Relaxed surfaces of Sr2Ba2O7 (Pmma)

Miller indices refer to the conventional cell with roughly a = 15.8 Å, b = 5.2 Å, c = 4.2 Å. A slab's termination, or an adsorbate's site, needn't be the most stable one. Unless it was free, the lattice is the bulk crystal's, which may come from another functional.

A (501) slab (28 Ba, 98 O and 28 Sr atoms), relaxed in r2SCAN+rVV10 with the first 47 atoms held:
154
Lattice="5.2288 0 0 0 26.1878 0 0 0 33.7745" pbc="T T F"
Sr 2.614 22.934 14.347
O 2.614 25.568 14.268
O 2.614 20.3 14.425
O 0 22.728 15.056
Ba 0 25.431 15.082
O 0 1.881 15.449
Sr 2.614 1.773 15.533
O 2.614 17.337 15.522
O 2.614 4.203 15.553
Ba 0 4.852 15.556
O 2.614 5.674 15.621
O 0 7.475 15.644
Sr 2.614 8.213 15.617
O 0 8.951 15.589
O 2.614 10.752 15.613
Ba 0 11.575 15.677
O 2.614 12.223 15.681
Sr 2.614 14.653 15.7
O 2.614 25.277 15.712
O 0 14.545 15.785
Ba 0 17.183 16.152
O 0 19.886 16.178
O 2.614 22.314 16.809
Sr 2.614 19.68 16.887
O 2.614 17.046 16.966
O 0 19.474 17.597
Ba 0 22.177 17.622
O 0 24.815 17.99
O 2.614 0.949 18.094
Ba 0 1.598 18.097
O 0 5.697 18.13
O 2.614 14.083 18.062
Sr 2.614 24.707 18.074
O 2.614 2.42 18.162
O 0 4.221 18.185
Sr 2.614 4.959 18.158
O 2.614 7.498 18.153
Ba 0 8.321 18.218
O 2.614 8.969 18.221
Sr 2.614 11.399 18.241
O 0 11.291 18.325
O 2.614 22.023 18.253
Ba 0 13.929 18.693
O 0 16.632 18.719
O 2.614 19.06 19.349
Sr 2.614 16.426 19.428
O 2.614 13.792 19.506
O 2.614 0.998 7.898
Sr 2.614 24.664 8.139
O 0 24.596 8.322
O 0 3.628 8.52
Ba 0 0.881 8.604
O 2.614 6.023 9.178
Sr 2.614 3.349 9.345
O 2.614 0.666 9.357
O 0 3.212 9.954
Ba 0 5.865 9.995
O 2.614 23.451 10.176
O 0 13.978 10.286
O 0 15.459 10.285
Ba 0 11.355 10.418
Sr 2.614 14.674 10.377
Sr 2.614 8.323 10.54
O 0 8.438 10.493
Ba 0 18.047 10.5
O 2.614 5.626 10.612
O 2.614 10.706 10.588
O 2.614 12.177 10.595
O 2.614 17.16 10.711
O 2.614 18.629 10.69
Sr 2.614 20.997 10.741
O 0 20.851 10.881
Ba 0 23.599 10.869
O 0 0.207 11.091
O 2.614 2.64 11.717
O 2.614 23.643 11.651
Sr 2.614 0.032 11.863
Ba 0 2.518 12.522
O 0 25.996 12.511
O 2.614 14.095 12.744
O 0 5.15 12.898
Sr 2.614 5.055 12.989
O 2.614 7.474 12.96
O 0 10.765 13.009
O 0 12.245 13.006
Ba 0 14.871 12.974
O 2.614 20.751 13.038
Ba 0 8.133 13.051
Sr 2.614 11.501 13.06
O 0 17.771 13.072
Sr 2.614 17.878 13.143
O 2.614 2.39 13.166
O 2.614 8.933 13.169
O 2.614 15.433 13.379
Ba 0 20.433 13.577
O 0 23.156 13.628
O 0 16.233 20.136
Ba 0 18.963 20.13
O 2.614 23.991 20.41
O 0 21.577 20.518
O 2.614 4.251 20.591
O 2.614 10.745 20.599
Sr 2.614 21.544 20.551
Ba 0 5.04 20.746
O 0 0.923 20.819
Sr 2.614 1.673 20.759
O 0 2.4 20.818
O 2.614 5.704 20.84
Sr 2.614 8.102 20.804
O 2.614 18.946 20.821
O 0 8.027 20.886
Ba 0 24.529 20.854
O 0 13.35 21.243
O 2.614 25.254 21.188
Ba 0 10.625 21.253
Sr 2.614 13.032 21.902
O 2.614 10.467 22.045
O 2.614 16.25 21.992
O 0 12.931 22.653
Ba 0 15.737 22.682
O 2.614 22.23 22.907
O 2.614 15.18 23.015
O 2.614 1.064 23.166
O 2.614 2.537 23.23
O 2.614 7.606 23.206
Sr 2.614 18.452 23.189
Ba 0 21.362 23.173
O 0 4.841 23.311
Sr 2.614 4.912 23.276
O 0 18.439 23.304
Ba 0 1.856 23.433
O 2.614 20.895 23.561
O 0 23.956 23.631
Sr 2.614 24.736 23.723
Ba 0 7.395 23.84
O 0 10.095 23.867
O 0 25.413 23.921
O 2.614 12.525 24.41
Sr 2.614 9.915 24.479
O 2.614 7.219 24.642
Ba 0 12.48 25.175
O 0 9.711 25.311
O 0 15.17 25.341
Sr 2.614 14.949 25.421
O 2.614 17.33 25.49
O 0 21.216 25.673
Ba 0 17.992 25.801
O 2.614 18.763 25.759
O 2.614 12.363 25.896
O 2.614 23.408 25.889
Sr 2.614 21.095 26.114
O 2.614 24.851 26.223
Ba 0 23.898 26.294
O 0 21.258 27.158

A (301) slab (24 Ba, 84 O and 24 Sr atoms), relaxed in r2SCAN+rVV10 with the first 40 atoms held:
132
Lattice="5.2288 0 0 0 20.3254 0 0 0 35.4826" pbc="T T F"
O 0 7.763 14.969
Sr 2.614 7.679 15.077
Ba 0 20.239 15.097
Sr 2.614 2.515 15.185
Ba 0 5.117 15.273
Sr 2.614 17.677 15.292
O 0 17.594 15.401
O 0 2.494 15.923
O 2.614 5.125 15.921
O 2.614 15.319 15.881
O 2.614 20.31 15.919
Ba 0 14.69 16.04
O 2.614 13.878 16.183
O 0 12.128 16.611
Sr 2.614 11.42 16.822
O 0 10.713 17.033
O 2.614 8.963 17.461
Ba 0 8.151 17.603
O 0 0.022 17.72
O 2.614 2.531 17.724
O 2.614 17.715 17.722
O 2.614 7.521 17.763
O 0 5.247 18.242
Sr 2.614 5.164 18.351
Ba 0 17.724 18.371
Sr 2.614 0 18.458
Ba 0 2.602 18.546
Sr 2.614 15.161 18.566
O 0 15.078 18.674
O 2.614 2.61 19.195
O 2.614 12.804 19.154
O 2.614 17.795 19.193
O 0 20.304 19.197
Ba 0 12.175 19.313
O 2.614 11.362 19.456
O 0 9.613 19.884
Sr 2.614 8.905 20.095
O 0 8.197 20.306
O 2.614 6.448 20.734
Ba 0 5.635 20.877
O 0 7.401 7.807
O 2.614 9.933 7.824
O 2.614 4.811 7.894
Sr 2.614 12.413 8.501
Ba 0 4.801 8.611
O 0 12.424 8.566
Sr 2.614 7.414 8.66
Ba 0 9.955 8.703
Sr 2.614 2.398 8.981
O 0 2.225 9.126
O 0 7.356 9.302
O 2.614 10.038 9.307
O 2.614 4.951 9.383
Ba 0 19.764 9.421
O 2.614 0.108 9.52
O 2.614 18.983 9.734
O 0 17.274 9.957
Sr 2.614 16.561 10.265
O 2.614 14.022 10.413
O 0 15.864 10.38
Ba 0 13.363 10.912
O 2.614 12.719 11.131
O 0 5.088 11.195
O 2.614 7.617 11.169
O 2.614 2.8 11.347
O 0 10.22 11.654
Sr 2.614 10.257 11.712
Ba 0 2.396 11.86
Sr 2.614 5.155 11.939
Ba 0 7.648 11.992
O 0 20.018 12.018
Sr 2.614 20.072 12.036
O 2.614 7.756 12.635
O 2.614 2.165 12.68
O 0 5.017 12.666
O 2.614 16.278 12.735
Ba 0 17.2 12.693
O 2.614 17.75 12.691
O 0 14.673 13.356
Sr 2.614 13.916 13.57
O 0 13.237 13.701
O 2.614 11.456 14.015
Ba 0 10.683 14.289
O 2.614 5.057 14.45
O 0 2.546 14.452
O 2.614 20.16 14.457
O 2.614 10.11 14.624
O 2.614 0.092 21.012
O 2.614 15.132 21.007
O 0 17.88 21.034
O 2.614 5.028 21.127
O 0 2.784 21.43
Sr 2.614 2.644 21.537
Ba 0 15.236 21.678
Ba 0 0.136 21.827
Sr 2.614 17.85 21.793
Sr 2.614 12.662 21.856
O 0 12.588 21.973
O 2.614 10.318 22.481
O 2.614 15.341 22.465
O 0 17.83 22.511
O 2.614 20.315 22.491
O 2.614 8.85 22.64
Ba 0 9.664 22.556
O 0 7.126 23.278
Sr 2.614 6.355 23.416
O 0 5.712 23.714
O 2.614 2.478 23.945
Ba 0 3.113 24.13
O 2.614 3.916 24.326
O 2.614 12.705 24.296
O 0 15.315 24.334
O 2.614 17.835 24.307
Sr 2.614 0.211 25.044
O 0 0.346 25.038
Sr 2.614 10.173 25.025
Ba 0 12.712 24.958
Sr 2.614 15.326 24.972
O 0 10.01 25.124
Ba 0 17.952 25.116
O 2.614 7.817 25.556
O 2.614 12.691 25.783
O 0 15.257 25.826
O 2.614 17.752 25.798
Ba 0 7.335 25.908
O 2.614 6.427 26.023
O 0 3.871 26.491
Sr 2.614 4.168 26.854
O 2.614 1.831 26.974
O 2.614 0.452 27.514
Ba 0 1.369 27.523
O 0 4.055 27.961

A (001) slab (12 Ba, 42 O and 12 Sr atoms), relaxed in r2SCAN+rVV10 with the first 34 atoms held:
66
Lattice="5.2288 0 0 0 16.1164 0 0 0 30.7936" pbc="T T F"
O 2.614 10.576 12.275
O 2.614 13.598 12.275
Ba 0 10.175 12.784
Ba 0 14 12.784
O 2.614 1.559 13.272
O 2.614 6.499 13.272
O 2.614 9.617 13.393
O 2.614 14.557 13.393
Ba 0 2.116 13.881
Ba 0 5.942 13.881
O 2.614 2.518 14.39
O 2.614 5.54 14.39
Sr 2.614 12.087 14.5
O 0 12.087 14.637
O 0 8.491 14.798
O 0 15.684 14.798
Sr 2.614 0 15.397
Sr 2.614 8.058 15.397
O 0 0.433 15.995
O 0 7.626 15.995
O 0 4.029 16.156
Sr 2.614 4.029 16.293
O 2.614 10.576 16.403
O 2.614 13.598 16.403
Ba 0 10.175 16.913
Ba 0 14 16.913
O 2.614 1.559 17.401
O 2.614 6.499 17.401
O 2.614 9.617 17.521
O 2.614 14.557 17.521
Ba 0 2.116 18.009
Ba 0 5.942 18.009
O 2.614 2.518 18.519
O 2.614 5.54 18.519
O 0 4.029 8.287
Sr 2.614 4.029 8.281
O 2.614 1.565 9.126
O 2.614 6.493 9.126
Ba 0 2.04 9.783
Ba 0 6.018 9.783
O 2.614 2.477 10.299
O 2.614 5.581 10.299
O 0 8.579 10.635
O 0 15.596 10.635
Sr 2.614 8.061 11.344
Sr 2.614 16.114 11.344
O 0 0.35 11.851
O 0 7.708 11.851
O 0 4.029 12.064
Sr 2.614 4.029 12.164
Sr 2.614 12.087 18.63
O 0 12.087 18.73
O 0 8.408 18.943
O 0 15.767 18.943
Sr 2.614 0.003 19.449
Sr 2.614 8.055 19.449
O 0 0.521 20.158
O 0 7.538 20.158
O 2.614 10.535 20.494
O 2.614 13.639 20.494
Ba 0 10.098 21.011
Ba 0 14.076 21.011
O 2.614 9.623 21.667
O 2.614 14.551 21.667
O 0 12.087 22.507
Sr 2.614 12.087 22.513

A (101) slab (12 Ba, 42 O and 12 Sr atoms), relaxed in r2SCAN+rVV10 with the first 32 atoms held:
66
Lattice="5.2288 0 0 0 16.6367 0 0 0 30.506" pbc="T T F"
Sr 2.614 12.956 12.294
O 0 12.922 12.427
O 2.614 2.037 12.491
O 0 8.263 12.636
Ba 0 2.426 13.219
O 0 16.366 13.475
O 2.614 6.823 13.717
O 2.614 2.689 13.812
O 2.614 11.02 13.763
Sr 2.614 0 14.163
Ba 0 6.132 14.168
Ba 0 10.505 14.157
O 2.614 13.948 14.513
O 2.614 5.616 14.562
O 2.614 9.814 14.608
O 0 0.27 14.85
Ba 0 14.21 15.106
O 0 8.374 15.69
O 2.614 14.599 15.834
O 0 3.715 15.898
Sr 2.614 3.681 16.031
Sr 2.614 7.806 16.162
Sr 2.614 11.932 16.293
O 0 11.898 16.426
O 2.614 1.013 16.491
O 0 7.239 16.635
Ba 0 1.402 17.218
O 0 15.342 17.474
O 2.614 5.799 17.716
O 2.614 1.665 17.812
O 2.614 9.996 17.762
Ba 0 5.108 18.168
O 0 5.605 8.261
Sr 2.614 5.601 8.258
O 2.614 3.015 8.481
Ba 0 3.305 9.234
O 0 0.629 9.438
O 2.614 7.802 9.685
O 2.614 3.617 9.839
Sr 2.614 0.937 10.247
Ba 0 7.164 10.201
O 2.614 14.898 10.482
O 2.614 6.63 10.599
O 0 1.169 10.832
Ba 0 15.126 11.141
O 0 9.416 11.684
O 2.614 15.521 11.842
O 0 4.715 11.926
Sr 2.614 4.672 12.024
Sr 2.614 8.705 12.224
Ba 0 9.454 18.117
Sr 2.614 15.598 18.08
O 2.614 8.725 18.493
O 2.614 12.968 18.492
O 2.614 4.599 18.603
O 0 15.88 18.872
Ba 0 13.193 19.104
O 0 7.368 19.739
O 2.614 13.548 19.861
Sr 2.614 6.831 20.122
Sr 2.614 10.913 20.176
O 0 10.829 20.294
O 0 6.236 20.713
O 2.614 8.999 21.516
Ba 0 8.633 22.031
O 2.614 7.818 22.408

A (010) slab (12 Ba, 42 O and 12 Sr atoms), relaxed in r2SCAN+rVV10 with the first 22 atoms held:
66
Lattice="4.1282 0 0 0 16.1164 0 0 0 28.8721" pbc="T T F"
Sr 0 0 13.129
O 2.124 1.559 13.129
O 1.006 2.518 13.129
Sr 3.232 4.029 13.129
O 1.006 5.54 13.129
O 2.124 6.499 13.129
Sr 0 8.058 13.129
O 2.004 9.617 13.129
O 3.122 10.576 13.129
Sr 0.896 12.087 13.129
O 3.122 13.598 13.129
O 2.004 14.557 13.129
O 3.53 0.433 15.743
Ba 1.516 2.116 15.743
O 3.369 4.029 15.743
Ba 1.516 5.942 15.743
O 3.53 7.626 15.743
O 0.599 8.491 15.743
Ba 2.612 10.175 15.743
O 0.76 12.087 15.743
Ba 2.612 14 15.743
O 0.599 15.684 15.743
O 2.121 1.54 7.932
O 0.999 2.506 7.882
O 0.999 5.553 7.882
O 2.121 6.519 7.932
O 2.007 9.598 7.932
O 3.129 10.564 7.882
O 3.129 13.611 7.882
O 2.007 14.577 7.932
Sr 0 0 8.047
Sr 3.169 4.029 7.957
Sr 0 8.058 8.047
Sr 0.96 12.087 7.957
Ba 1.502 2.125 10.498
O 3.355 4.029 10.468
Ba 1.502 5.933 10.498
Ba 2.626 10.183 10.498
O 0.773 12.087 10.468
Ba 2.626 13.991 10.498
O 3.526 0.428 10.552
O 3.526 7.631 10.552
O 0.603 8.486 10.552
O 0.603 15.689 10.552
Sr 0 0 18.349
Sr 3.231 4.029 18.347
Sr 0 8.058 18.349
Sr 0.897 12.087 18.347
O 2.121 1.559 18.386
O 1.004 2.518 18.383
O 1.004 5.541 18.383
O 2.121 6.499 18.386
O 2.007 9.617 18.386
O 3.124 10.576 18.383
O 3.124 13.599 18.383
O 2.007 14.558 18.386
O 3.362 4.029 20.812
O 0.767 12.087 20.812
O 3.531 0.435 20.851
O 3.531 7.623 20.851
O 0.598 8.493 20.851
O 0.598 15.682 20.851
Ba 1.507 2.11 20.96
Ba 1.507 5.948 20.96
Ba 2.621 10.168 20.96
Ba 2.621 14.006 20.96

A (010) slab (16 Ba, 56 O and 16 Sr atoms), relaxed in r2SCAN+rVV10 with the first 22 atoms held:
88
Lattice="4.1282 0 0 0 16.1164 0 0 0 34.1009" pbc="T T F"
O 3.53 0.433 15.743
Ba 1.516 2.116 15.743
O 3.369 4.029 15.743
Ba 1.516 5.942 15.743
O 3.53 7.626 15.743
O 0.599 8.491 15.743
Ba 2.612 10.175 15.743
O 0.76 12.087 15.743
Ba 2.612 14 15.743
O 0.599 15.684 15.743
Sr 0 0 18.358
O 2.124 1.559 18.358
O 1.006 2.518 18.358
Sr 3.232 4.029 18.358
O 1.006 5.54 18.358
O 2.124 6.499 18.358
Sr 0 8.058 18.358
O 2.004 9.617 18.358
O 3.122 10.576 18.358
Sr 0.896 12.087 18.358
O 3.122 13.598 18.358
O 2.004 14.557 18.358
O 2.121 1.541 7.936
O 0.997 2.504 7.883
O 0.997 5.554 7.883
O 2.121 6.518 7.936
O 2.007 9.599 7.936
O 3.131 10.563 7.883
O 3.131 13.612 7.883
O 2.007 14.576 7.936
Sr 3.168 4.029 7.958
Sr 0.961 12.087 7.958
Sr 0 0 8.052
Sr 0 8.058 8.052
Ba 1.498 2.127 10.499
O 3.351 4.029 10.469
Ba 1.498 5.931 10.499
Ba 2.63 10.186 10.499
O 0.777 12.087 10.469
Ba 2.63 13.989 10.499
O 3.524 0.426 10.558
O 3.524 7.632 10.558
O 0.604 8.484 10.558
O 0.604 15.69 10.558
Sr 0 0 13.135
O 2.122 1.571 13.127
O 0.997 2.522 13.131
Sr 3.223 4.029 13.133
O 0.997 5.536 13.131
O 2.122 6.487 13.127
Sr 0 8.058 13.135
O 2.006 9.629 13.127
O 3.131 10.58 13.131
Sr 0.906 12.087 13.133
O 3.131 13.594 13.131
O 2.006 14.545 13.127
O 3.368 4.029 20.946
O 0.76 12.087 20.946
O 3.53 0.433 20.963
Ba 1.516 2.116 20.974
Ba 1.516 5.942 20.974
O 3.53 7.625 20.963
O 0.598 8.491 20.963
Ba 2.612 10.175 20.974
Ba 2.612 14 20.974
O 0.598 15.683 20.963
Sr 0 0 23.573
O 2.12 1.561 23.614
O 1.003 2.52 23.611
Sr 3.228 4.029 23.569
O 1.003 5.539 23.611
O 2.12 6.498 23.614
Sr 0 8.058 23.573
O 2.008 9.619 23.614
O 3.125 10.578 23.611
Sr 0.9 12.087 23.569
O 3.125 13.597 23.611
O 2.008 14.556 23.614
O 3.356 4.029 26.034
O 0.772 12.087 26.034
O 3.529 0.433 26.074
O 3.529 7.625 26.074
O 0.599 8.491 26.074
O 0.599 15.683 26.074
Ba 1.503 2.111 26.186
Ba 1.503 5.948 26.186
Ba 2.625 10.169 26.186
Ba 2.625 14.006 26.186
